Relaxed structures: Y2NiGe3

One point defect at a time was put into Y2NiGe3: Ni vacancy; Ge-on-Ni antisite; Ge vacancy. The perfect cell has 24 atoms. Its lattice was held, and the atoms relaxed.

A neutral Ni vacancy in Y2NiGe3 (P6/mmm), 24-atom cell, relaxed in r2SCAN:
{"group": "P-6m2", "cell": {"a": 8.151, "c": 8.169}, "sites": [["Ge", "3j", 0.1725, 0.3451, 0], ["Ge", "3j", 0.3483, 0.1742, 0], ["Ge", "3k", 0.17, 0.34, 0.5], ["Ge", "3k", 0.3764, 0.1882, 0.5], ["Ni", "1c", "1/3", "2/3", 0], ["Ni", "1d", "1/3", "2/3", 0.5], ["Ni", "1e", "2/3", "1/3", 0], ["Y", "2g", 0, 0, 0.2572], ["Y", "6n", 0.0088, 0.5044, 0.2513]]}

A neutral Ni vacancy in Y2NiGe3 (P6/mmm), 24-atom cell, relaxed in PBEsol:
{"group": "P-6m2", "cell": {"a": 8.125, "c": 8.008}, "sites": [["Ge", "3j", 0.1593, 0.3186, 0], ["Ge", "3j", 0.5057, 0.0114, 0], ["Ge", "3k", 0.1418, 0.2835, 0.5], ["Ge", "3k", 0.5023, 0.0047, 0.5], ["Ni", "1a", 0, 0, 0], ["Ni", "1e", "2/3", "1/3", 0], ["Ni", "1f", "2/3", "1/3", 0.5], ["Y", "2h", "1/3", "2/3", 0.2567], ["Y", "6n", 0.3429, 0.1715, 0.2508]]}

A neutral Ge-on-Ni antisite in Y2NiGe3 (P6/mmm), 24-atom cell, relaxed in r2SCAN:
{"group": "P-6m2", "cell": {"a": 8.151, "c": 8.169}, "sites": [["Ge", "1f", "2/3", "1/3", 0.5], ["Ge", "3j", 0.1738, 0.3477, 0], ["Ge", "3j", 0.347, 0.1735, 0], ["Ge", "3k", 0.1774, 0.3548, 0.5], ["Ge", "3k", 0.3222, 0.1611, 0.5], ["Ni", "1c", "1/3", "2/3", 0], ["Ni", "1d", "1/3", "2/3", 0.5], ["Ni", "1e", "2/3", "1/3", 0], ["Y", "2g", 0, 0, 0.2475], ["Y", "6n", 0.5017, 0.0035, 0.2496]]}

A neutral Ge-on-Ni antisite in Y2NiGe3 (P6/mmm), 24-atom cell, relaxed in PBEsol:
{"group": "P-6m2", "cell": {"a": 8.125, "c": 8.008}, "sites": [["Ge", "1b", 0, 0, 0.5], ["Ge", "3j", 0.1599, 0.3198, 0], ["Ge", "3j", 0.5071, 0.0141, 0], ["Ge", "3k", 0.1719, 0.3437, 0.5], ["Ge", "3k", 0.5105, 0.021, 0.5], ["Ni", "1a", 0, 0, 0], ["Ni", "1e", "2/3", "1/3", 0], ["Ni", "1f", "2/3", "1/3", 0.5], ["Y", "2h", "1/3", "2/3", 0.2472], ["Y", "6n", 0.33, 0.165, 0.2499]]}

A neutral Ge vacancy in Y2NiGe3 (P6/mmm), 24-atom cell, relaxed in r2SCAN:
23
Lattice="0 0 8.1694 8.1513 0 0 4.0757 7.0593 0" pbc="T T T"
Y 2.038 3.518 0.039
Y 6.114 3.518 0.039
Y 4.076 7.045 0.04
Y 4.076 0.053 0.062
Ge 1.943 1.3 2.042
Ge 6.208 1.3 2.042
Ni 4.076 2.283 2.042
Ge 4.076 4.586 2.042
Ni 8.151 4.61 2.042
Ge 6.228 5.832 2.042
Ge 10.075 5.832 2.042
Y 4.076 0.053 4.023
Y 2.038 3.518 4.046
Y 6.114 3.518 4.046
Y 4.076 7.045 4.045
Ge 2.124 1.22 6.127
Ge 6.027 1.22 6.127
Ni 4.076 2.362 6.127
Ge 8.151 2.44 6.127
Ge 4.076 4.627 6.127
Ni 8.151 4.702 6.127
Ge 6.2 5.841 6.127
Ge 10.103 5.841 6.127

A neutral Ge vacancy in Y2NiGe3 (P6/mmm), 24-atom cell, relaxed in PBEsol:
23
Lattice="0 0 8.0082 8.1252 0 0 4.0626 7.0366 0" pbc="T T T"
Y 2.028 3.509 0.036
Y 6.097 3.509 0.036
Y 4.063 7.015 0.025
Y 4.063 0.053 0.058
Ge 1.916 1.305 2.002
Ge 6.209 1.305 2.002
Ni 4.063 2.272 2.002
Ge 4.063 4.579 2.002
Ni 8.125 4.572 2.002
Ge 6.208 5.826 2.002
Ge 10.043 5.826 2.002
Y 4.063 0.053 3.946
Y 2.028 3.509 3.968
Y 6.097 3.509 3.968
Y 4.063 7.015 3.979
Ge 2.115 1.214 6.006
Ge 6.01 1.214 6.006
Ni 4.063 2.353 6.006
Ge 8.125 2.426 6.006
Ge 4.063 4.611 6.006
Ni 8.125 4.683 6.006
Ge 6.18 5.821 6.006
Ge 10.07 5.821 6.006
